Relaxed point defects in Ca4Zr3O10 (Pbca)

Each is one defect in a periodic cell, named by the atoms that it adds and removes. Nearby atoms may have rearranged, and its site needn't be the most stable one. Unless it was free, the lattice is the bulk crystal's, which may come from another functional.

Ca in place of one Zr atom (Ca65O160Zr47, charge -1, atomic moments summing to 0.9 μB), loosely relaxed in r2SCAN:
272
Lattice="0 11.5823 0 -11.2293 5.7911 0 0 0 27.8279" pbc="T T T"
Ca -0.001 -0.001 -0.003
Zr -2.804 2.905 0.01
Zr 0 5.79 0
Zr -8.404 8.681 -0.002
Zr -2.825 8.691 0.001
Zr -5.607 11.583 0.01
O -1.733 4.686 0.408
O -1.12 7.52 0.419
O -1.159 1.87 0.49
O -7.302 4.612 0.46
O -6.705 7.537 0.466
O -7.284 10.433 0.467
O -6.707 13.296 0.473
O -1.814 10.351 0.553
Ca -0.066 9.019 1.882
Ca -8.36 11.884 1.947
O -3.439 2.693 2.014
Ca -5.703 3.205 1.969
Ca -0.056 3.201 1.98
O -5.029 5.554 2.004
Ca -8.334 6.079 1.964
Ca -2.756 6.086 1.962
O -9.016 8.427 2.008
O -3.433 8.403 2.007
Ca -5.687 8.994 1.982
O -10.642 11.347 2.003
O -4.985 11.344 2.006
Ca -2.705 11.913 1.973
O -9.012 14.235 2.017
O -10.534 5.475 2.148
O -1.092 1.778 3.585
O -7.331 4.673 3.587
O -1.718 4.68 3.575
O -6.706 7.571 3.591
O -1.074 7.59 3.56
O -7.328 10.468 3.57
O -1.72 10.477 3.615
O -6.702 13.364 3.592
Zr -2.812 2.897 4.013
Zr -11.22 5.79 4.043
Zr -5.609 5.788 4.018
Zr -0.004 5.801 4.008
Zr -8.423 8.685 4.021
Zr -2.799 8.683 4.003
Zr -5.607 11.579 4.005
Zr -8.422 14.471 4.019
O -4.491 4.094 4.483
O -9.558 7.014 4.53
O -3.925 6.982 4.466
O -10.102 9.892 4.458
O -4.492 9.874 4.453
O -9.551 12.785 4.482
O -3.929 12.78 4.473
O -10.077 15.696 4.562
Ca -0.036 2.583 5.816
Ca -8.38 5.46 5.825
Ca -2.779 5.464 5.819
Ca -5.64 8.363 5.813
Ca -0.042 8.356 5.824
Ca -2.785 11.245 5.815
Ca -8.38 11.264 5.812
Ca -5.639 14.14 5.818
O -2.243 3.172 5.996
O -6.175 6.063 6
O -0.573 6.059 5.992
O -2.253 8.937 5.995
O -7.844 8.971 5.996
O -6.169 11.837 5.992
O -0.595 11.869 6.031
O -7.836 14.734 6.004
O -5.046 3.148 7.935
O -8.979 6.043 7.936
O -3.37 6.045 7.936
O -10.663 8.943 7.933
O -5.053 8.94 7.934
O -8.983 11.835 7.931
O -3.373 11.833 7.935
O -10.667 14.729 7.935
Ca -2.834 2.555 8.082
Ca -5.581 5.453 8.087
Ca -8.451 8.35 8.08
Ca -2.842 8.35 8.09
Ca -11.196 11.246 8.083
Ca -5.585 11.243 8.086
Ca -8.453 14.141 8.089
Ca -11.191 17.037 8.096
O -1.109 1.164 9.48
O -7.308 4.059 9.476
O -1.695 4.058 9.473
O -6.72 6.953 9.48
O -1.108 6.953 9.476
O -7.312 9.848 9.477
O -1.695 9.849 9.48
O -6.724 12.746 9.476
Zr -8.417 5.777 9.903
Zr -2.805 5.775 9.901
Zr -11.228 8.672 9.9
Zr -5.614 8.671 9.902
Zr 0.001 8.67 9.902
Zr -8.42 11.567 9.899
Zr -2.807 11.567 9.901
Zr -5.612 14.462 9.9
O -4.512 4.647 10.358
O -9.52 7.544 10.356
O -3.904 7.545 10.356
O -10.128 10.44 10.355
O -4.514 10.439 10.357
O -9.519 13.335 10.356
O -3.905 13.334 10.359
O -10.126 16.229 10.357
O -0.603 2.654 11.921
Ca -2.874 3.194 11.928
O -7.815 5.547 11.923
O -2.202 5.547 11.922
Ca -11.16 6.091 11.927
Ca -5.544 6.09 11.927
O -6.219 8.444 11.922
O -0.604 8.442 11.922
Ca -8.489 8.986 11.927
Ca -2.875 8.986 11.928
O -7.817 11.339 11.921
O -2.202 11.339 11.922
Ca -11.16 11.881 11.926
Ca -5.546 11.882 11.927
O -6.218 14.235 11.921
Ca -8.488 14.777 11.927
O -4.499 4.627 13.46
O -9.537 7.523 13.46
O -3.923 7.522 13.458
O -10.113 10.418 13.458
O -4.499 10.418 13.459
O -9.537 13.314 13.459
O -3.922 13.314 13.46
O -10.114 16.209 13.461
Zr -5.614 2.895 13.913
Zr 0.001 2.895 13.913
Zr -8.422 5.79 13.914
Zr -2.807 5.79 13.913
Zr -5.615 8.686 13.913
Zr 0 8.686 13.913
Zr -8.422 11.582 13.913
Zr -2.807 11.581 13.913
O -1.115 1.163 14.367
O -7.307 4.058 14.367
O -1.692 4.058 14.368
O -6.73 6.955 14.368
O -1.116 6.954 14.369
O -1.692 9.849 14.368
O -7.306 9.85 14.369
O -6.73 12.745 14.367
Ca -2.741 2.595 15.898
O -5.011 3.137 15.906
Ca -5.683 5.49 15.898
Ca -0.069 5.491 15.899
O -9.027 6.033 15.905
O -3.411 6.033 15.906
Ca -8.354 8.385 15.898
Ca -2.74 8.386 15.898
O -10.625 8.929 15.905
O -5.01 8.928 15.905
Ca -5.684 11.282 15.899
Ca -0.069 11.281 15.898
O -9.027 11.825 15.905
O -3.413 11.825 15.904
Ca -8.355 14.177 15.897
O -10.626 14.717 15.906
O -1.102 1.142 17.47
O -7.324 4.037 17.468
O -1.71 4.037 17.471
O -6.714 6.933 17.47
O -1.1 6.931 17.472
O -7.325 9.826 17.471
O -1.709 9.828 17.471
O -6.716 12.724 17.469
Zr -5.617 2.91 17.927
Zr -0.001 2.91 17.925
Zr -8.421 5.804 17.926
Zr -2.808 5.805 17.927
Zr -5.615 8.7 17.925
Zr -0.001 8.699 17.926
Zr -8.423 11.597 17.926
Zr -2.811 11.595 17.924
O -9.534 7.521 18.347
O -4.508 10.418 18.348
O -10.119 16.207 18.348
O -4.504 4.625 18.352
O -3.917 7.523 18.351
O -10.12 10.418 18.351
O -9.534 13.313 18.354
O -3.921 13.312 18.352
Ca -0.036 0.334 19.733
Ca -2.777 3.23 19.74
Ca -5.644 6.129 19.742
Ca -0.032 6.125 19.744
Ca -8.388 9.021 19.737
Ca -2.778 9.021 19.748
Ca -5.647 11.919 19.741
Ca -8.395 14.817 19.746
O -0.562 2.643 19.892
O -7.855 5.538 19.891
O -2.246 5.536 19.896
O -6.176 8.432 19.893
O -0.565 8.429 19.893
O -7.858 11.326 19.891
O -2.249 11.328 19.89
O -6.183 14.224 19.892
O -3.394 2.638 21.824
O -10.634 5.502 21.797
O -5.061 5.534 21.836
O -8.976 8.436 21.833
O -3.386 8.401 21.831
O -10.656 11.313 21.836
O -5.053 11.309 21.828
O -8.985 14.2 21.832
Ca -5.591 3.231 22.008
Ca -8.445 6.127 22.011
Ca -2.849 6.108 22.015
Ca -11.188 9.015 22.003
Ca -5.59 9.009 22.014
Ca -8.45 11.907 22.007
Ca -2.848 11.913 22.002
Ca -11.193 14.79 22.01
O -1.153 1.675 23.263
O -1.678 4.585 23.345
O -1.67 10.357 23.294
O -6.738 13.277 23.345
O -7.3 4.591 23.354
O -6.738 7.497 23.373
O -1.128 7.478 23.367
O -7.303 10.389 23.361
Zr -2.806 2.899 23.808
Zr -5.621 5.793 23.822
Zr -8.43 8.689 23.824
Zr -2.806 8.687 23.806
Zr -11.225 11.571 23.819
Zr -5.618 11.583 23.809
Zr -0.009 11.583 23.783
Zr -8.418 14.474 23.814
O -4.527 4.007 24.235
O -9.509 6.894 24.21
O -4.524 9.8 24.236
O -3.897 12.698 24.242
O -10.138 15.593 24.242
O -3.901 6.903 24.257
O -10.155 9.781 24.267
O -9.511 12.692 24.253
O -0.694 11.896 25.677
O -2.217 3.137 25.81
O -6.244 6.027 25.821
O -0.588 6.025 25.823
Ca -5.542 8.378 25.846
O -2.214 8.945 25.818
O -7.796 8.97 25.82
O -6.2 11.818 25.823
Ca -11.174 14.172 25.849
O -7.79 14.68 25.813
Ca -8.526 5.459 25.853
Ca -2.869 5.488 25.881
Ca -11.163 8.351 25.944
Ca -8.474 11.286 25.867
Ca -2.89 11.294 25.868
Ca -5.526 14.167 25.858
O -9.419 7.024 27.269
O -10.07 15.502 27.338
O -4.523 4.076 27.355
O -3.947 6.939 27.36
O -4.526 9.835 27.361
O -10.109 9.853 27.407
O -9.498 12.687 27.419
O -3.928 12.76 27.369
Zr -5.623 5.789 27.817
Zr -8.425 14.468 27.818

Zr in place of one O atom (Ca64O159Zr49, charge +2, atomic moments summing to 1.4 μB), loosely relaxed in r2SCAN:
272
Lattice="0 11.5823 0 -11.2293 5.7911 0 0 0 27.8279" pbc="T T T"
O -1.681 4.635 0.426
O -6.726 7.535 0.423
O -7.3 10.434 0.411
O -1.127 1.734 0.463
O -7.281 4.63 0.466
O -1.118 7.527 0.46
O -1.665 10.422 0.488
O -6.739 13.321 0.457
O -3.428 2.697 1.937
Ca -5.698 3.237 1.946
Ca -0.041 3.211 1.918
Ca -8.349 6.122 1.941
Ca -2.734 6.126 1.906
Ca -5.644 9.008 1.894
Ca -0.062 9.019 1.934
Ca -8.362 11.91 1.905
O -10.636 5.594 2.033
O -4.996 5.599 1.985
O -9.004 8.468 1.967
O -3.352 8.5 2.035
O -10.631 11.377 1.96
O -5.002 11.354 1.966
Ca -2.74 11.911 1.954
O -9.031 14.28 1.992
O -1.703 4.698 3.543
O -6.653 7.625 3.533
O -7.324 10.502 3.494
O -1.1 1.816 3.592
O -7.323 4.715 3.58
O -1.053 7.63 3.611
O -6.731 13.388 3.552
O -1.714 10.558 3.654
Zr -2.861 2.961 3.913
Zr -11.21 11.602 3.939
Zr -5.65 11.609 3.947
Zr -11.177 5.844 4.006
Zr -5.597 5.844 3.987
Zr -8.385 8.718 3.97
Zr -2.779 8.731 4.023
Zr -8.426 14.503 3.987
O -3.985 12.85 4.301
O -4.509 4.135 4.41
O -9.493 7.007 4.411
O -10.057 9.933 4.352
O -9.547 12.804 4.45
O -3.895 7.051 4.517
O -4.433 9.962 4.472
O -10.117 15.711 4.514
Ca -0.147 2.799 5.611
Ca -2.886 11.456 5.604
Ca -11.181 14.023 5.749
Ca -2.793 5.442 5.835
Ca -8.342 5.458 5.751
Ca -5.593 8.406 5.75
Ca -8.359 11.307 5.803
Ca -5.64 14.186 5.802
O -2.365 3.119 5.932
O -7.769 9.046 5.91
O -0.546 5.947 5.96
O -6.155 6.097 5.969
O -6.106 11.868 5.968
O -7.864 14.735 5.98
O -0.447 0.468 6.145
O -2.151 9.072 6.073
Ca -1.103 10.425 7.579
O -5.022 3.13 7.926
O -3.379 6.026 7.95
O -8.738 6.113 7.875
O -3.211 11.661 7.889
O -8.961 11.842 7.924
O -10.778 14.597 7.93
Ca -8.033 8.394 8.015
O -5.211 8.873 7.953
Ca -2.81 2.522 8.066
Ca -5.606 5.462 8.088
Zr -10.651 6.853 8.069
Ca -3.015 8.245 8.134
Ca -5.512 11.238 8.079
Ca -11.188 11.383 8.115
Ca -8.491 14.167 8.085
O -1.082 1.082 9.434
O -7.283 4.056 9.427
O -1.673 4.075 9.371
O -6.704 12.734 9.45
O -6.697 6.939 9.588
O -1.106 6.914 9.581
O -1.801 9.719 9.595
O -7.309 9.846 9.584
Zr -2.8 5.753 9.946
Zr -8.382 11.588 9.908
Zr -5.613 14.458 9.893
Zr -8.37 5.732 9.978
Zr -5.61 8.681 10.017
Zr -2.805 11.571 10.006
Zr -11.226 14.466 9.972
Zr -0.087 3.017 10.073
O -9.639 7.44 10.21
O -10.147 10.448 10.306
O -3.87 13.328 10.31
O -4.505 4.622 10.383
O -3.898 7.538 10.355
O -4.531 10.46 10.359
O -9.522 13.307 10.363
O -10.034 16.121 10.445
O -7.801 5.536 11.944
O -2.193 5.486 11.937
Ca -11.127 6.049 11.936
Ca -8.48 8.971 11.936
O -7.846 11.338 11.931
O -2.181 11.314 11.946
O -6.2 14.219 11.915
O -0.687 2.556 11.959
Ca -2.96 3.175 12.022
Ca -5.536 6.063 11.975
O -6.231 8.431 11.97
O -0.589 8.429 11.966
Ca -2.84 8.951 11.97
Ca -11.155 11.904 11.963
Ca -5.578 11.863 12.004
Ca -8.499 14.736 11.986
O -9.564 7.474 13.399
O -10.109 10.354 13.415
O -4.485 4.578 13.475
O -3.937 7.472 13.455
O -4.484 10.374 13.466
O -9.558 13.271 13.486
O -3.958 13.254 13.47
O -10.109 16.182 13.496
Zr -2.802 5.766 13.948
Zr -8.443 11.542 13.941
Zr -5.635 14.453 13.942
Zr -0.003 2.856 13.957
Zr -8.432 5.778 13.955
Zr -5.602 8.661 13.965
Zr -2.81 11.552 13.964
Zr -11.225 14.462 13.965
O -1.126 1.135 14.415
O -7.328 4.025 14.364
O -1.694 4.022 14.384
O -6.731 6.927 14.394
O -1.115 6.923 14.384
O -7.31 9.818 14.375
O -1.704 9.814 14.389
O -6.74 12.707 14.358
Ca -2.748 2.583 15.942
O -5.025 3.115 15.916
Ca -5.681 5.478 15.942
Ca -0.082 5.476 15.947
O -9.032 6.04 15.92
O -3.411 6.015 15.921
Ca -2.732 8.37 15.95
O -10.614 8.908 15.913
O -5.003 8.917 15.932
Ca -5.696 11.276 15.932
Ca -0.069 11.27 15.946
O -9.036 11.795 15.92
O -3.422 11.803 15.928
Ca -8.356 14.154 15.933
O -10.621 14.706 15.937
Ca -8.337 8.384 15.95
O -1.105 1.138 17.498
O -7.326 4.034 17.484
O -1.701 4.034 17.487
O -6.717 6.931 17.496
O -1.107 6.931 17.495
O -7.313 9.828 17.496
O -1.706 9.824 17.499
O -6.727 12.723 17.483
Zr -5.619 2.904 17.943
Zr -8.423 5.801 17.949
Zr -2.812 5.798 17.95
Zr -11.227 8.692 17.947
Zr -8.429 11.59 17.949
Zr -5.609 8.698 17.957
Zr -2.811 11.59 17.953
Zr -11.228 14.488 17.956
O -4.509 4.62 18.356
O -9.533 7.515 18.369
O -3.918 7.514 18.371
O -10.12 10.408 18.364
O -4.5 10.408 18.385
O -9.537 13.303 18.371
O -3.923 13.307 18.358
O -10.119 16.204 18.372
Ca -0.031 0.339 19.75
Ca -2.776 3.224 19.741
Ca -5.647 6.125 19.745
Ca -0.035 6.124 19.743
Ca -8.391 9.02 19.748
Ca -5.649 11.92 19.747
Ca -8.392 14.813 19.745
Ca -2.776 9.024 19.75
O -0.564 2.64 19.907
O -7.855 5.53 19.909
O -2.244 5.525 19.909
O -6.182 8.424 19.915
O -0.569 8.425 19.917
O -7.857 11.322 19.909
O -2.239 11.326 19.914
O -6.183 14.22 19.907
O -3.371 2.648 21.833
O -10.663 5.541 21.845
O -5.045 5.548 21.839
O -8.994 8.434 21.836
O -3.37 8.446 21.848
O -10.658 11.344 21.836
O -5.046 11.334 21.837
O -8.983 14.24 21.843
Ca -5.58 3.245 22
Ca -8.451 6.136 22.001
Ca -2.835 6.141 21.999
Ca -11.199 9.039 21.999
Ca -5.581 9.034 22.002
Ca -8.45 11.935 22
Ca -2.838 11.928 22.005
Ca -11.195 14.823 22.004
O -1.107 1.743 23.383
O -7.307 4.643 23.391
O -1.688 4.64 23.369
O -6.728 7.532 23.376
O -1.11 7.539 23.384
O -7.306 10.43 23.375
O -1.697 10.435 23.402
O -6.723 13.33 23.386
Zr -2.801 2.929 23.792
Zr -11.226 5.821 23.802
Zr -5.611 5.824 23.801
Zr -8.418 8.718 23.794
Zr -2.804 8.714 23.807
Zr -11.226 11.615 23.796
Zr -5.613 11.612 23.798
Zr -8.417 14.509 23.804
O -4.508 4.054 24.249
O -3.906 12.743 24.244
O -9.525 6.953 24.263
O -3.905 6.953 24.269
O -10.125 9.848 24.25
O -4.508 9.847 24.268
O -9.519 12.743 24.258
O -10.124 15.638 24.264
O -2.189 3.155 25.81
Ca -8.479 5.52 25.812
Ca -2.875 5.511 25.822
O -6.204 6.053 25.828
O -0.606 6.062 25.817
Ca -11.151 8.406 25.799
Ca -5.551 8.411 25.824
O -7.822 8.938 25.815
O -2.197 8.952 25.841
Ca -8.478 11.299 25.816
Ca -2.873 11.305 25.791
O -6.211 11.843 25.82
O -0.598 11.839 25.841
Ca -11.153 14.203 25.816
Ca -5.547 14.202 25.802
O -7.821 14.745 25.834
O -4.496 4.074 27.349
O -3.912 12.753 27.344
O -9.524 6.951 27.388
O -3.894 6.963 27.416
O -4.505 9.844 27.398
O -10.124 9.851 27.37
O -9.523 12.755 27.375
O -10.125 15.649 27.402
Zr -0.001 0.025 27.807
Zr -2.803 2.91 27.778
Zr -5.606 5.808 27.804
Zr -0.002 5.807 27.782
Zr -8.413 8.706 27.798
Zr -2.787 8.716 27.81
Zr -5.609 11.609 27.798
Zr -8.417 14.501 27.807

Zr in place of one O atom (Ca64O159Zr49, charge +4), loosely relaxed in r2SCAN:
272
Lattice="0 11.5823 0 -11.2293 5.7911 0 0 0 27.8279" pbc="T T T"
O -1.67 4.599 0.438
O -6.748 7.498 0.445
O -7.3 10.402 0.435
O -1.135 1.69 0.505
O -7.272 4.602 0.452
O -1.141 7.488 0.45
O -1.651 10.385 0.519
O -6.747 13.297 0.456
Ca -5.681 3.21 1.919
Ca -0.061 3.203 1.92
Ca -8.299 6.109 1.892
Ca -2.744 6.103 1.886
Ca -5.663 8.988 1.887
Ca -0.058 8.951 1.875
Ca -8.373 11.908 1.896
Ca -2.764 11.888 1.935
O -3.398 2.679 1.969
O -10.598 5.558 2.028
O -5.014 5.577 2
O -9.03 8.433 1.981
O -3.377 8.491 2.027
O -5.023 11.342 1.977
O -10.632 11.358 1.958
O -9.029 14.279 1.992
O -1.719 4.692 3.531
O -7.359 10.5 3.528
O -7.345 4.724 3.586
O -6.683 7.618 3.556
O -1.076 7.615 3.588
O -6.74 13.394 3.552
O -1.096 1.771 3.69
O -1.711 10.564 3.723
Zr -2.85 2.962 3.944
Zr -11.139 5.814 3.9
Zr -11.222 11.577 3.925
Zr -5.675 11.609 3.94
Zr -5.603 5.83 4
Zr -8.412 8.71 3.962
Zr -2.811 8.707 3.999
Zr -8.426 14.512 3.977
O -4.028 12.881 4.326
O -10.092 9.911 4.359
O -9.56 12.805 4.419
O -4.483 4.147 4.476
O -9.576 7.039 4.497
O -3.925 7.047 4.511
O -4.442 9.975 4.476
O -10.127 15.726 4.545
Ca -2.923 11.486 5.573
Ca -0.073 2.719 5.662
Ca -5.647 8.422 5.749
Ca -11.196 14.002 5.684
Ca -2.77 5.447 5.822
Ca -8.366 5.483 5.757
Ca -8.379 11.312 5.786
Ca -5.665 14.185 5.798
O -7.856 9.03 5.944
O -2.286 3.107 5.959
O -0.531 5.947 5.957
O -6.178 6.109 5.979
O -6.129 11.861 5.969
O -7.883 14.748 5.982
O -2.234 8.952 6.058
O -0.335 0.458 6.473
Ca -1.255 10.258 7.473
O -5.021 3.137 7.924
O -8.782 6.175 7.885
O -3.205 11.658 7.882
O -8.962 11.832 7.932
O -10.84 14.506 7.886
O -3.361 5.984 7.956
O -5.235 8.889 7.964
Ca -2.812 2.537 8.071
Ca -5.586 5.461 8.061
Ca -3.081 8.183 8.147
Ca -8.103 8.423 8.068
Ca -5.529 11.25 8.064
Ca -11.209 11.518 8.128
Ca -8.512 14.174 8.068
Zr -10.707 6.483 8.297
O -1.589 4.119 9.297
O -7.291 4.084 9.408
O -6.703 12.76 9.431
O -1.102 1.201 9.452
O -6.714 6.966 9.548
O -1.136 6.991 9.62
O -1.838 9.737 9.558
O -7.323 9.877 9.62
Zr -0.007 8.728 9.941
Zr -8.369 11.637 9.914
Zr -5.596 14.461 9.886
Zr -2.791 5.739 9.959
Zr -8.279 5.755 10.014
Zr -5.614 8.706 10.028
Zr -2.833 11.565 9.995
O -10.259 16.486 9.986
Zr -0.042 3.079 10.116
O -9.608 7.523 10.218
O -3.916 7.527 10.348
O -10.161 10.525 10.296
O -3.855 13.345 10.287
O -9.48 13.454 10.331
O -4.491 4.625 10.389
O -4.548 10.487 10.364
O -0.674 2.615 11.934
O -7.801 5.476 11.926
O -2.17 5.469 11.924
O -0.536 8.519 11.929
O -2.178 11.325 11.919
O -7.863 11.405 11.929
O -6.144 14.22 11.91
Ca -2.966 3.167 12.042
Ca -11.143 6.089 11.972
Ca -5.501 6.06 12.021
O -6.233 8.411 11.96
Ca -2.82 8.943 11.977
Ca -8.455 9.011 11.981
Ca -5.581 11.869 12.044
Ca -11.158 11.952 12.01
Ca -8.394 14.657 12.109
O -9.559 7.462 13.375
O -3.935 7.453 13.427
O -10.094 10.351 13.396
O -4.462 10.354 13.449
O -10.069 16.162 13.401
O -4.458 4.564 13.478
O -3.951 13.241 13.47
O -9.569 13.253 13.496
Zr -8.43 5.776 13.968
Zr -2.782 5.766 13.951
Zr -11.208 8.662 13.974
Zr -5.586 8.654 13.96
Zr -8.439 11.54 13.964
Zr -2.799 11.55 13.957
Zr -11.205 14.491 13.967
Zr -5.607 14.453 13.966
O -7.342 3.987 14.322
O -1.083 6.922 14.314
O -7.321 9.791 14.324
O -6.722 12.694 14.336
O -1.088 1.12 14.353
O -1.681 4.015 14.378
O -6.707 6.893 14.354
O -1.697 9.809 14.37
O -5.011 3.127 15.915
Ca -0.077 5.494 15.947
O -9.031 6.035 15.901
O -3.384 6.032 15.905
O -10.598 8.917 15.903
O -5.008 8.915 15.915
Ca -5.674 11.283 15.946
O -9.03 11.798 15.919
O -3.397 11.807 15.912
O -10.61 14.741 15.918
Ca -2.737 2.591 15.954
Ca -5.656 5.496 15.956
Ca -8.321 8.387 15.962
Ca -2.729 8.39 15.96
Ca -0.077 11.292 15.972
Ca -8.352 14.16 15.954
O -1.11 1.169 17.482
O -7.31 4.056 17.466
O -1.683 4.059 17.475
O -6.722 6.954 17.471
O -1.103 6.958 17.469
O -7.299 9.849 17.477
O -1.688 9.852 17.483
O -6.723 12.743 17.47
Zr -5.615 2.916 17.948
Zr -2.798 5.811 17.947
Zr -8.414 5.808 17.95
Zr -11.219 8.708 17.953
Zr -5.606 8.707 17.957
Zr -8.416 11.599 17.953
Zr -2.805 11.604 17.954
Zr -11.221 14.501 17.952
O -4.505 4.644 18.326
O -9.52 7.533 18.34
O -3.904 7.536 18.342
O -4.502 10.429 18.35
O -9.52 13.327 18.339
O -3.912 13.327 18.342
O -10.114 10.426 18.352
O -10.117 16.225 18.352
Ca -2.768 3.233 19.747
Ca -5.637 6.128 19.749
Ca -0.027 6.131 19.747
Ca -0.027 0.342 19.753
Ca -8.384 9.023 19.753
Ca -2.767 9.027 19.753
Ca -5.642 11.925 19.751
Ca -8.387 14.817 19.751
O -0.55 2.649 19.902
O -7.853 5.542 19.9
O -2.243 5.542 19.901
O -6.168 8.431 19.907
O -0.552 8.436 19.905
O -7.854 11.331 19.906
O -2.241 11.335 19.907
O -6.17 14.233 19.904
O -3.363 2.647 21.837
O -10.661 5.54 21.846
O -5.044 5.544 21.843
O -8.983 8.43 21.84
O -3.362 8.442 21.847
O -10.66 11.34 21.837
O -5.049 11.332 21.84
O -8.979 14.236 21.844
Ca -5.575 3.239 22.014
Ca -8.446 6.132 22.011
Ca -2.833 6.136 22.01
Ca -11.191 9.033 22.011
Ca -5.575 9.029 22.013
Ca -8.45 11.93 22.012
Ca -2.839 11.924 22.014
Ca -11.191 14.818 22.012
O -1.104 1.74 23.396
O -7.305 4.64 23.403
O -1.688 4.635 23.386
O -6.722 7.53 23.394
O -1.107 7.536 23.396
O -7.306 10.425 23.39
O -1.694 10.43 23.402
O -6.725 13.325 23.394
Zr -2.8 2.923 23.801
Zr -11.224 5.814 23.802
Zr -5.606 5.818 23.807
Zr -8.417 8.712 23.802
Zr -2.802 8.711 23.811
Zr -11.224 11.61 23.8
Zr -5.615 11.61 23.802
Zr -8.419 14.506 23.809
O -4.502 4.053 24.263
O -9.529 6.951 24.27
O -3.902 6.951 24.272
O -10.12 9.846 24.253
O -4.503 9.848 24.271
O -9.521 12.741 24.265
O -3.911 12.742 24.252
O -10.124 15.637 24.27
O -2.192 3.133 25.824
Ca -8.468 5.517 25.811
Ca -2.872 5.498 25.82
O -6.195 6.043 25.833
O -0.604 6.043 25.818
Ca -11.15 8.402 25.791
Ca -5.555 8.405 25.817
O -7.828 8.925 25.827
O -2.198 8.951 25.845
Ca -8.481 11.294 25.815
Ca -2.889 11.298 25.791
O -6.21 11.832 25.826
O -0.611 11.831 25.844
Ca -11.157 14.188 25.811
Ca -5.548 14.196 25.81
O -7.824 14.734 25.834
O -4.497 4.043 27.383
O -9.529 6.925 27.397
O -3.892 6.94 27.421
O -10.133 9.823 27.38
O -4.513 9.825 27.403
O -9.525 12.733 27.391
O -3.905 12.722 27.383
O -10.141 15.62 27.413
Zr -2.796 2.887 27.789
Zr -5.599 5.791 27.802
Zr -0.005 5.783 27.777
Zr -8.423 8.691 27.801
Zr -2.796 8.701 27.803
Zr -5.62 11.589 27.798
Zr -0.012 11.586 27.778
Zr -8.416 14.486 27.8
